Relaxed structures from a DFT study of interstitial Hf near the interface of monoclinic HfO2(001) on amorphous SiO2

They can include metastable forms and reference structures, such as a clean host or a free molecule. Learned potentials proposed many of the starting structures, and made any amorphous part.

A periodic cell (Hf101O356Si78, charge +1, net moment 1 μB), relaxed in HSE06:
535
Lattice="11.5873 11.5557 0 -11.3424 11.5557 0 0 0 26.6217" pbc="T T T"
O 2.896 8.592 0.007
O -7.694 11.098 0.045
O 3.014 20.196 0.034
O -0.929 1.813 0.06
O -3.625 8.858 0.088
O 7.978 8.862 0.086
O 3.455 11.289 0.086
O -0.838 13.355 0.123
O -5.323 15.631 0.149
O 0.648 15.622 0.057
O 1.206 6.732 0.177
O 1.335 18.28 0.212
O 6.26 15.677 0.309
O 0.598 9.305 0.506
O 2.907 13.822 0.508
O -1.692 16.817 0.53
O 0.743 20.849 0.504
O -1.881 5.316 0.559
O 5.482 7.023 0.607
O 7.612 11.798 0.613
Hf 5.723 11.396 0.657
O -3.953 11.727 0.717
O -8.434 13.998 0.681
Hf 3.579 6.732 0.779
O -6.055 7.023 0.77
Hf -1.46 9.03 1.005
Hf 3.624 18.29 0.954
Hf -1.335 20.567 0.96
Hf 0.879 2.207 1.114
Hf -5.837 11.507 1.1
Hf -3.559 15.989 1.133
Hf 0.913 13.764 1.225
Hf -3.73 4.456 1.256
Hf 9.296 12.342 1.373
Hf -2.25 12.356 1.411
Hf 4.842 14.707 1.386
Hf -9.043 10.078 1.54
Hf 2.427 10.068 1.537
Hf -6.743 14.802 1.53
Hf 0.128 5.568 1.557
Hf 6.83 7.967 1.613
Hf 0.264 17.124 1.589
Hf -4.643 7.926 1.683
O -10.059 11.86 1.721
O 3.742 16.424 1.749
O 1.334 11.853 1.784
O 8.452 14.22 1.797
O 3.666 5.002 1.877
O -5.583 9.676 1.914
O 5.855 9.705 1.852
O -3.012 14.277 1.889
O -0.826 7.353 1.997
O -0.691 18.9 1.989
O -1.359 10.717 2.394
O 10.165 10.675 2.376
O -5.863 13.047 2.45
O 5.6 12.971 2.353
O -3.578 17.686 2.356
O 0.941 3.768 2.478
O -3.734 6.143 2.473
O 3.274 8.331 2.521
O -8.167 8.374 2.543
O 1.047 15.318 2.543
O -0.584 1.725 2.683
O -2.842 8.663 2.708
O 8.619 8.653 2.689
O -7.498 11.02 2.719
O -0.517 13.293 2.741
O 3.853 10.932 2.785
O 6.433 15.542 2.829
O -5.031 15.593 2.75
O 1.843 17.822 2.796
O 1.6 6.261 2.853
O -1.13 5.103 3.211
O 1.237 9.726 3.246
O 3.676 14.387 3.227
O -0.984 16.671 3.231
O -3.217 12.136 3.305
O 8.302 12.097 3.262
O -7.764 14.449 3.334
O 1.423 21.307 3.259
O 5.888 7.548 3.411
O -5.567 7.565 3.509
Hf -11.119 11.558 3.629
Hf 2.583 4.67 3.745
Hf -1.955 6.958 3.708
Hf 4.842 9.323 3.717
Hf 0.352 11.554 3.653
Hf 7.29 13.816 3.679
Hf -4.169 13.901 3.737
Hf 2.761 16.153 3.695
Hf -1.839 18.516 3.686
Hf -6.612 9.319 3.762
Hf 4.104 12.583 4.031
Hf -0.594 3.335 4.115
Hf 1.766 7.936 4.108
Hf -2.798 10.305 4.106
Hf 8.674 10.286 4.081
Hf -7.384 12.614 4.124
Hf -5.03 17.247 4.143
Hf 1.898 19.476 4.132
Hf -5.135 5.657 4.191
Hf -0.457 14.902 4.164
O 6.661 10.003 4.439
O -9.394 12.332 4.412
O 2.068 12.332 4.412
O -2.594 3.024 4.489
O 4.33 5.38 4.506
O -4.814 10.042 4.459
O -2.458 14.596 4.529
O 4.454 16.93 4.479
O -0.107 19.117 4.544
O -0.241 7.557 4.568
O -0.919 10.56 5.037
O 10.561 10.551 5.019
O 6 12.859 5.023
O 1.3 3.625 5.09
O -3.233 5.927 5.114
O 3.645 8.242 5.131
O -5.473 12.888 5.071
O 1.447 15.189 5.101
O -3.128 17.485 5.071
O -7.813 8.244 5.151
O -0.307 1.457 5.312
O -7.092 10.722 5.338
O 4.392 10.706 5.333
O -0.173 13.025 5.338
O 2.074 6.066 5.419
O -2.51 8.39 5.365
O -4.725 15.338 5.363
O 6.746 15.325 5.384
O 2.198 17.633 5.403
O -2.375 19.933 5.353
O -0.956 4.371 5.934
O 1.366 8.971 5.903
O -3.181 11.293 5.931
O 8.289 11.284 5.901
O 3.734 13.586 5.897
O 1.494 20.517 5.908
O 5.967 6.612 6.014
O -7.752 13.578 5.959
O -0.829 15.944 5.954
O -5.5 6.579 6.052
Hf 1.572 1.737 6.302
Hf -2.963 4.048 6.341
Hf -0.607 8.619 6.343
Hf -5.177 10.965 6.31
Hf 6.287 10.952 6.283
Hf 1.731 13.287 6.29
Hf -0.484 20.173 6.335
Hf 3.944 6.356 6.377
Hf -2.842 15.621 6.351
Hf 4.06 17.905 6.379
Hf 3.111 9.648 6.733
Hf -1.43 11.978 6.717
Hf 10.026 11.966 6.699
Hf -6.011 14.316 6.745
Hf 5.452 14.3 6.717
Hf 0.763 5.062 6.796
Hf -3.758 7.346 6.792
Hf -8.361 9.652 6.753
Hf 0.909 16.621 6.793
Hf -3.637 18.909 6.775
O -9.336 11.438 7.036
O 2.146 11.438 7.038
O -4.751 9.122 7.098
O 6.73 9.126 7.098
O -2.369 13.796 7.133
O 9.1 13.782 7.123
O 4.497 16.082 7.137
O 4.384 4.54 7.154
O -0.147 6.855 7.236
O -0.016 18.413 7.227
O -0.583 10.278 7.637
O 6.337 12.595 7.647
O -0.457 21.831 7.629
O 1.65 3.351 7.712
O -5.13 12.603 7.673
O 1.781 14.904 7.71
O -2.766 17.219 7.745
O -2.889 5.651 7.759
O -7.461 7.955 7.761
O 4.008 7.961 7.752
O 0.104 1.289 7.943
O -6.679 10.521 7.929
O 4.792 10.514 7.921
O 0.234 12.839 7.945
O 2.453 5.913 8.043
O -2.109 8.191 8.034
O -4.318 15.183 7.984
O 7.155 15.172 7.99
O 2.582 17.465 8.036
O -1.98 19.748 8.024
O 2.011 9.294 8.497
O -2.51 11.638 8.519
O 8.952 11.629 8.505
O 4.414 13.985 8.532
O 2.135 20.856 8.507
O -0.312 4.703 8.613
O -7.044 13.999 8.557
O -0.18 16.262 8.609
O -4.79 7.036 8.678
O 6.665 7.031 8.658
Hf -5.793 8.804 8.944
Hf 5.672 8.806 8.935
Hf -10.376 11.112 8.88
Hf 1.094 11.107 8.875
Hf -3.428 13.425 8.908
Hf 8.04 13.422 8.901
Hf 3.325 4.213 8.987
Hf 3.456 15.758 8.977
Hf -1.236 6.511 9.076
Hf -1.106 18.067 9.065
Hf 4.829 12.147 9.281
Hf -6.641 12.153 9.299
Hf 0.158 2.894 9.385
Hf -4.36 5.201 9.433
Hf -2.088 9.83 9.365
Hf 9.38 9.829 9.359
Hf 0.287 14.448 9.373
Hf -4.245 16.767 9.436
Hf 2.487 7.553 9.456
Hf 2.617 19.105 9.461
O -4.076 9.543 9.731
O 7.395 9.53 9.73
O -8.639 11.826 9.662
O 2.832 11.813 9.657
O -1.827 2.437 9.869
O 0.526 7.095 9.928
O -1.7 13.99 9.864
O 5.222 16.449 9.863
O -6.247 16.452 9.869
O 0.655 18.651 9.922
O -0.209 10.134 10.198
O 6.713 12.4 10.248
O -0.085 21.69 10.197
O 2.02 3.185 10.313
O -4.754 12.403 10.264
O 2.148 14.738 10.301
O -2.499 5.362 10.378
O -7.033 7.739 10.387
O 4.427 7.74 10.38
O -2.377 16.919 10.364
O -6.328 10.234 10.516
O 5.142 10.23 10.506
O 0.592 12.546 10.543
O -4.006 14.847 10.527
O 7.461 14.846 10.529
O 0.465 0.993 10.555
O 2.835 5.604 10.648
O 2.962 17.16 10.638
O -1.775 7.908 10.738
O -1.645 19.461 10.729
O 2.109 8.825 11.107
O -2.494 10.949 11.14
O 8.977 10.951 11.135
O -7.025 13.174 11.079
O 4.443 13.179 11.058
O 2.238 20.38 11.106
O -0.087 15.425 11.246
O -0.214 3.872 11.257
O -4.744 6.121 11.521
Hf -9.023 12.773 11.539
Hf 2.446 12.769 11.522
O -4.622 17.681 11.507
Hf -2.251 3.63 11.589
Hf 4.711 5.926 11.635
Hf -4.407 10.472 11.61
Hf 7.065 10.462 11.603
Hf -2.125 15.178 11.577
Hf 4.836 17.479 11.634
Hf 0.107 8.242 11.719
Hf 0.238 19.796 11.715
Hf -0.705 11.533 11.832
Hf 10.761 11.529 11.845
Hf -5.215 13.763 11.804
Hf 6.25 13.757 11.792
Hf -7.61 9.467 11.904
Hf 3.854 9.466 11.892
Hf 1.676 16.151 12.035
Hf 1.549 4.597 12.051
O -8.458 11.135 12.334
O 3.02 11.138 12.33
Hf -3.076 7.043 12.427
O -3.956 8.772 12.384
O 7.523 8.767 12.382
Hf -2.936 18.594 12.403
O -6.332 15.426 12.499
O 5.132 15.42 12.49
O 1.453 6.868 12.588
O 1.586 18.426 12.583
O -0.443 9.835 12.706
O -0.317 21.383 12.708
O -1.706 13.207 12.792
O 9.758 13.204 12.797
O 2.666 14.451 12.84
O 2.547 2.899 12.861
O -4.137 12.233 12.883
O 7.327 12.23 12.874
O -7.457 7.703 12.995
O 4.004 7.702 12.987
O -3.722 14.629 13.039
O 7.738 14.627 13.036
O -2.135 4.959 13.085
O -6.025 10.527 13.098
O 5.452 10.516 13.081
O 0.82 12.214 13.146
O -2.005 16.514 13.056
O -1.002 7.079 13.206
O -10.647 12.217 13.172
O -0.862 18.627 13.188
O 3.28 5.391 13.284
O 3.407 16.946 13.28
Si 4.117 14.671 13.544
Si 2.715 6.886 13.596
O -6.552 13.177 13.613
O 4.905 13.166 13.588
Si -3.09 13.264 13.648
Si 8.37 13.261 13.645
Si -7.342 14.684 13.564
O 0.581 16.33 13.646
Si 2.841 18.44 13.599
O 0.449 4.779 13.661
Si -0.772 17.127 13.93
Si -0.9 5.582 13.952
Si 5.157 11.62 14.229
O 1.611 9.837 14.271
Si -6.307 11.629 14.253
O 1.733 21.403 14.292
O -3.459 6.944 14.397
O -3.277 18.484 14.375
Si -10.631 11.303 14.497
Si 0.834 11.295 14.467
O 2.315 7.425 15.068
O -0.673 11.03 15.051
O 10.788 11.025 15.065
O -7.547 11.119 15.108
O 3.92 11.084 15.071
O -7.436 15.095 15.079
O 4.002 15.064 15.061
O 2.435 18.984 15.07
O -3.136 13.241 15.27
O 8.319 13.244 15.267
O -5.189 11.807 15.393
O 6.26 11.821 15.377
O -1.094 5.372 15.549
Si 1.632 8.82 15.545
O -2.465 9.095 15.523
O 8.982 9.097 15.546
O -0.985 16.88 15.517
Si 1.755 20.378 15.558
O 1.633 11.979 15.718
Si -3.258 7.693 15.795
O -9.839 11.976 15.763
Si -3.099 19.213 15.786
O 0.093 8.671 15.984
Si -1.101 9.782 16.003
O 0.214 20.226 16
Si -0.986 21.333 16.018
Si -4.44 12.947 16.243
Si 7.006 12.96 16.229
Si -8.559 11.158 16.35
Si 2.904 11.153 16.306
O -5.33 14.3 16.439
O 6.124 14.32 16.419
O 6.798 7.843 16.458
O -4.677 8.016 16.478
Si -6.719 15.146 16.514
Si 4.729 15.159 16.486
O -8.98 9.616 16.696
O 2.477 9.621 16.682
O 4.799 5.159 16.832
O 4.889 16.74 16.757
O -2.474 6.884 16.99
O -2.268 18.449 16.978
Si -1.247 5.841 17.088
Si -1.083 17.361 17.054
O -1.271 10.336 17.491
O 10.193 10.335 17.506
O -7.784 14.524 17.543
O 3.675 14.554 17.536
O 0.327 18.017 17.494
O 0.12 6.556 17.571
O 4.574 7.716 17.65
O -7.931 11.893 17.633
O 3.527 11.914 17.57
O -6.877 7.719 17.701
O -4.13 12.345 17.707
O 7.3 12.355 17.695
Si 6.081 8.321 17.804
Si 4.186 6.166 17.95
Si -5.392 8.379 17.862
O 6.321 9.908 17.866
Si 4.347 17.708 17.943
O 2.6 6.007 18.093
O -5.249 9.969 18.06
O -1.481 4.686 18.246
O -1.348 16.223 18.217
O 2.776 17.537 18.185
Si -8.232 13.273 18.441
Si 3.195 13.279 18.383
Si 7.009 11.102 18.711
O 1.619 13.313 18.697
O 1.535 1.742 18.761
Si 1.184 6.365 18.761
Si -4.433 11.159 18.797
Si 1.319 17.889 18.753
Si -1.404 10.602 19.061
Si 10.035 10.61 19.072
O -4.793 7.709 19.225
O 6.616 7.722 19.226
O 5.16 17.193 19.238
O 4.907 5.719 19.322
O -2.989 10.72 19.399
O 8.445 10.739 19.383
O -0.586 11.938 19.417
O 10.869 11.94 19.428
O 1.318 7.713 19.621
O 1.377 19.27 19.567
Si -0.765 4.384 19.704
O 0.646 5.178 19.717
O 4.072 13.297 19.72
Si -0.664 15.934 19.691
O 0.744 16.735 19.726
Si 0.502 13.042 19.842
O -7.324 13.36 19.766
Si 0.379 1.476 19.865
O -0.722 9.392 19.897
O 5.911 11.389 19.856
O -0.653 20.951 19.926
O -0.459 2.836 20.008
O -5.389 11.608 20.015
O -0.349 14.391 20.006
Si -5.304 6.433 20.068
Si 6.091 6.474 20.109
O -4.062 5.473 20.372
O -9.701 10.099 20.417
O -4.018 17.037 20.359
Si 0.713 8.916 20.48
O 1.808 10.118 20.456
Si 0.792 20.452 20.462
Si 4.916 12.336 20.693
Si -6.531 12.423 20.813
O -1.6 16.416 20.922
O -1.663 4.863 20.97
O -10.191 12.53 21.224
O 1.296 12.56 21.191
O -6.03 6.812 21.48
O 5.435 6.887 21.544
Si -9.303 11.195 21.546
O -7.705 11.494 21.481
O 5.945 13.247 21.527
Si -3.131 4.993 21.596
Si 2.172 11.236 21.583
O 3.777 11.538 21.565
Si -3.065 16.539 21.561
O -5.712 13.293 21.902
O 0.508 8.478 22.032
O 5.349 15.735 21.981
O 0.64 19.984 22.014
O -3.624 15.107 22.125
O -6.093 15.839 22.076
O 7.869 15.12 22.151
Si 6.366 14.536 22.373
Si 5.122 17.235 22.547
Si 4.997 5.776 22.637
Si -5.129 14.639 22.573
O -3.097 17.679 22.742
O -3.19 6.134 22.774
O -9.772 10.546 22.983
O 1.654 10.613 23.014
O 3.479 5.835 23.116
O 3.629 17.346 23.087
Si 0.69 9.332 23.386
Si 0.84 20.834 23.369
O -5.532 5.838 23.86
O -0.759 9.785 23.936
O 6.174 14.023 23.906
O -0.584 21.314 23.934
O 5.923 5.963 23.953
Si -4.137 6.586 24.017
Si -3.965 18.177 24.024
O 1.375 5.048 24.201
O -4.39 8.176 24.196
O 7.219 8.205 24.233
O -5.18 14.45 24.18
O -0.383 3.075 24.337
O -7.387 11.779 24.283
O -1.223 12.235 24.341
O 10.382 12.232 24.294
O 3.359 3.417 24.443
Si 2.959 5.004 24.408
O -0.099 14.503 24.425
O 1.806 16.233 24.369
O -3.246 10.442 24.514
O 8.314 10.485 24.495
O 1.28 8.414 24.579
O 3.647 12.952 24.586
Si 3.324 16.705 24.552
O 1.446 19.927 24.57
O -1.027 5.521 24.738
Si -1.694 10.756 24.801
Si 9.86 10.779 24.783
O -0.667 17.009 24.756
Si 4.916 13.961 24.892
O 4.233 15.411 24.922
Si 0.14 4.456 24.993
Si -0.33 1.698 25.144
Si 0.438 15.883 25.068
Si -7.216 10.438 25.164
Si -0.253 13.137 25.22
Si -4.199 9.376 25.262
Si 7.327 9.454 25.27
O -3.482 6.108 25.427
Hf -8.039 13.3 25.389
O -3.229 17.582 25.363
O 1.24 1.423 25.56
O -5.628 10.138 25.598
O 5.976 10.202 25.685
O 1.248 12.596 25.682
O 3.578 17.748 25.702
O 3.468 5.698 25.751
Si -1.919 6.252 25.836
Si -4.72 14.313 25.751
Si -1.663 17.74 25.783
O -1.405 7.742 26.047
Si 2.886 12.615 25.978
O -1.173 19.234 26.015
Si 1.364 8.216 26.169
Si 1.499 19.749 26.167
O -1.539 10.746 26.419
O 10.019 10.751 26.402
O -6.094 13.351 26.384
O 5.33 13.356 26.36
O 0.483 4.133 26.578
